Relaxed surfaces of Nb5Ge3B (I4/mcm)

Miller indices refer to the conventional cell with roughly a = 6.7 Å, c = 12.6 Å. A slab's termination, or an adsorbate's site, needn't be the most stable one. Unless it was free, the lattice is the bulk crystal's, which may come from another functional.

A (001) slab (4 B, 12 Ge and 20 Nb atoms), relaxed in r2SCAN with the first 14 atoms held:
36
Lattice="6.8098 0 0 0 6.8098 0 0 0 25.4228" pbc="T T F"
Nb 0 0 11.816
Ge 2.515 0.89 11.816
Ge 5.92 2.515 11.816
Nb 3.405 3.405 11.816
Ge 0.89 4.294 11.816
Ge 4.294 5.92 11.816
Nb 4.568 1.163 13.607
Nb 1.163 2.242 13.607
Nb 5.646 4.568 13.607
Nb 2.242 5.646 13.607
Ge 0 0 14.924
B 3.405 0 14.924
B 0 3.405 14.924
Ge 3.405 3.405 14.924
Nb 1.832 1.573 7.612
Nb 5.237 1.832 7.612
Nb 1.573 4.978 7.612
Nb 4.978 5.237 7.612
B 3.405 0 7.969
B 0 3.405 7.969
Ge 0 0 8.846
Ge 3.405 3.405 8.846
Nb 4.478 1.073 9.97
Nb 1.073 2.332 9.97
Nb 5.736 4.478 9.97
Nb 2.332 5.736 9.97
Nb 2.215 1.19 16.22
Nb 5.62 2.215 16.22
Nb 1.19 4.595 16.22
Nb 4.595 5.62 16.22
Nb 0 0 17.735
Nb 3.405 3.405 17.735
Ge 4.307 0.902 18.148
Ge 0.902 2.503 18.148
Ge 5.908 4.307 18.148
Ge 2.503 5.908 18.148

A (112) slab (6 B, 18 Ge and 30 Nb atoms), relaxed in r2SCAN with the first 18 atoms held:
54
Lattice="7.8639 0 0 0 9.6305 0 0 0 25.4098" pbc="T T F"
Ge 0.704 7.223 11.197
Nb 2.891 5.578 11.299
Nb 2.891 8.868 11.299
Nb 5.98 7.223 11.612
Nb 0 0 12.106
B 3.932 2.408 12.106
Nb 0 4.815 12.106
B 3.932 7.223 12.106
Nb 1.883 2.408 12.6
Nb 4.973 0.762 12.912
Nb 4.973 4.053 12.912
Ge 7.16 2.408 13.015
Nb 0.95 7.223 13.806
Ge 2.458 0 14.009
Ge 2.458 4.815 14.009
Ge 6.39 5.965 14.009
Ge 6.39 8.481 14.009
Nb 3.966 7.223 14.213
Ge 3.832 2.53 7.156
Nb 5.583 4.535 7.7
Nb 6.15 1.415 7.934
Nb 1.286 2.319 7.972
B 6.623 6.819 7.977
B 7.311 3.392 8.064
Nb 3.18 0.149 8.466
Nb 3.033 4.836 8.508
Ge 2.144 7.316 8.678
Nb 0.065 5.477 9.141
Nb 4.799 7.256 9.055
Nb 7.656 8.639 9.071
Nb 3.956 2.461 9.976
Ge 5.413 0.046 10.218
Ge 1.412 1.034 10.16
Nb 6.912 2.466 10.285
Ge 1.52 3.614 10.266
Ge 5.397 4.855 10.303
Nb 7.81 0.78 14.863
Ge 5.459 2.436 14.947
Nb 0.087 3.86 15.131
Nb 2.771 2.441 15.522
Nb 4.956 0.051 15.968
Nb 4.99 4.877 15.969
B 1.356 7.359 16.015
Nb 7.018 7.257 16.347
B 0.68 1.873 16.513
Nb 2.017 5.42 16.624
Nb 2.008 9.31 16.638
Ge 4.158 7.3 16.914
Nb 6.138 2.505 17.347
Ge 7.391 0.19 17.612
Ge 7.397 4.896 17.645
Ge 3.658 1.3 18.027
Ge 3.679 3.778 17.951
Nb 1.244 2.88 18.198

A (213) slab (10 B, 30 Ge and 50 Nb atoms), relaxed in r2SCAN with the first 30 atoms held:
90
Lattice="7.8639 0 0 2.9485 14.9389 0 0 0 26.4374" pbc="T T F"
B 5.899 5.044 11.071
Ge 7.373 12.514 11.071
Nb 1.967 7.372 11.685
Ge 4.425 2.231 12.298
B 5.899 9.7 12.298
Nb 4.858 12.971 12.326
Ge 8.357 3.342 12.591
Ge 10.535 14.588 12.647
Nb 2.917 4.611 12.715
Nb 6.94 7.904 12.659
Nb 3.85 9.574 12.776
Nb 9.831 12.028 12.912
Nb 7.947 14.483 13.047
Nb 5.933 4.507 13.109
Nb 1.909 1.214 13.165
Ge 8.357 5.776 13.233
Ge 9.127 9.469 13.177
Ge 4.425 6.887 13.525
Nb 6.94 11.086 13.497
B 5.899 14.357 13.525
Nb 6.882 1.746 14.139
B 2.95 4.074 14.753
Nb 1.909 7.345 14.781
Ge 4.425 11.543 14.753
Ge 8.357 12.655 15.046
Nb 3.992 2.278 15.113
Ge 7.586 8.962 15.101
Nb 0.902 3.948 15.231
Nb 2.917 13.923 15.169
Nb 6.882 6.402 15.366
B 8.422 6.517 7.295
Ge 5.731 10.795 7.524
Nb 7.504 8.786 7.578
Ge 10.433 13.464 7.589
Ge 6.514 14.45 7.612
Nb 5.888 0.71 7.903
Nb 1.599 4.569 7.906
Ge 4.056 5.717 7.916
Ge 3.413 2.08 8.053
Nb 4.98 8.189 8.204
B 9.143 9.93 8.212
Nb 1.086 0.773 8.332
Nb 3.153 10.945 8.299
Nb 6.673 5.778 8.393
Nb 8.022 12.063 8.405
Ge 7.377 3.047 8.581
Nb 1.959 7.452 8.712
Nb 4.984 12.973 9.144
Nb 4.846 3.615 9.787
B 5.902 0.399 9.862
Ge 7.349 7.832 10.014
Ge 2.73 5.265 10.152
Ge 3.464 9.006 10.15
Nb 5.904 10.238 10.244
Nb 3.86 0.239 10.337
Nb 9.837 13.489 10.266
Nb 1.966 2.692 10.398
Nb 8.88 10.166 10.53
Ge 1.289 0.106 10.738
Nb 8.009 5.161 10.692
Nb 4.781 6.836 10.782
Ge 3.473 11.415 10.803
Nb 6.928 1.767 11.079
Nb 5.009 8.889 15.485
Nb 9.836 10.558 15.534
Ge 5.392 0.128 15.648
Nb 5.89 13.804 15.581
Ge 6.127 3.813 15.69
Ge 1.504 1.271 15.88
Nb 4.029 5.524 16.032
B 2.976 8.719 16
Nb 6.846 11.066 16.681
Nb 6.899 1.614 17.152
Ge 1.43 6.033 17.292
Nb 3.793 12.013 17.401
Nb 7.809 8.391 17.518
Nb 8.68 13.149 17.518
Nb 3.83 0.849 17.579
Nb 2.137 3.344 17.588
B 10.571 14.14 17.55
Ge 5.58 7 17.851
Nb 3.005 8.229 17.939
Nb 7.115 4.591 17.956
Ge 4.803 3.224 18.098
Ge 5.306 9.591 18.218
Ge 9.282 10.607 18.215
Ge 6.069 13.239 18.316
Nb 1.327 0.325 18.386
B 8.202 2.621 18.609
Nb 3.685 5.515 18.743

A (102) slab (10 B, 30 Ge and 50 Nb atoms), relaxed in r2SCAN with the first 26 atoms held:
90
Lattice="6.8098 0 0 0 18.4421 0 0 0 25.1626" pbc="T T F"
Nb 5.646 8.774 10.824
Nb 1.163 17.995 10.824
Ge 5.92 6.05 10.885
Ge 0.89 15.271 10.885
Nb 2.242 2.125 12.042
Ge 2.515 4.849 11.981
Nb 4.568 11.346 12.042
Ge 4.294 14.07 11.981
Nb 1.163 7.056 12.393
Nb 5.646 16.277 12.393
Nb 0 4.192 12.581
B 0 8.803 12.581
Ge 3.405 8.803 12.581
Nb 0 13.413 12.581
B 0 18.024 12.581
Ge 3.405 18.024 12.581
Nb 5.646 1.329 12.769
Nb 1.163 10.55 12.769
Nb 4.568 6.259 13.12
Nb 2.242 15.48 13.12
Ge 4.294 3.535 13.181
Ge 2.515 12.756 13.181
Ge 0.89 2.334 14.277
Nb 5.646 8.831 14.338
Ge 5.92 11.555 14.277
Nb 1.163 18.052 14.338
Ge 4.108 0.575 7.136
Ge 2.701 9.796 7.136
B 0.325 4.219 7.742
B 6.485 13.44 7.742
Nb 2.395 7.023 7.762
Nb 4.414 16.244 7.762
Nb 6.499 0.109 8.149
Nb 1.784 2.002 8.136
Nb 5.439 2.783 8.13
Nb 0.311 9.33 8.149
Nb 5.026 11.223 8.136
Nb 1.371 12.004 8.13
Ge 3.47 4.606 8.178
Ge 4.591 8.462 8.178
Ge 3.339 13.827 8.178
Ge 2.219 17.683 8.178
Nb 5.86 5.996 8.292
Nb 0.95 15.217 8.292
B 3.1 2.672 9.651
B 3.71 11.893 9.651
Nb 1.171 4.468 9.795
Ge 0.958 7.42 9.77
Nb 5.639 13.689 9.795
Ge 5.852 16.641 9.77
Nb 4.215 0.577 10.003
Nb 2.595 9.798 10.003
Ge 6.746 1.997 10.336
Nb 3.45 6.715 10.264
Ge 0.063 11.218 10.336
Nb 3.36 15.936 10.264
Nb 4.664 3.785 10.633
Nb 2.145 13.006 10.633
Nb 2.145 4.599 14.529
Nb 4.664 13.82 14.529
Ge 0.063 6.387 14.827
Ge 6.746 15.608 14.827
Nb 3.36 1.669 14.899
Nb 3.45 10.89 14.899
Nb 2.595 7.807 15.16
Nb 4.215 17.028 15.16
Ge 5.852 0.964 15.393
Nb 5.639 3.916 15.367
Ge 0.958 10.185 15.393
Nb 1.171 13.137 15.367
B 3.71 5.712 15.512
B 3.1 14.933 15.512
Nb 0.95 2.388 16.87
Nb 5.86 11.609 16.87
Ge 3.339 3.778 16.985
Nb 1.371 5.601 17.033
Nb 5.026 6.382 17.026
Nb 0.311 8.275 17.014
Ge 4.591 9.143 16.985
Ge 3.47 12.999 16.985
Nb 5.439 14.822 17.033
Nb 1.784 15.603 17.026
Nb 6.499 17.496 17.014
Ge 2.219 18.364 16.985
Nb 4.414 1.361 17.401
B 6.485 4.165 17.42
Nb 2.395 10.582 17.401
B 0.325 13.386 17.42
Ge 2.701 7.809 18.026
Ge 4.108 17.03 18.026
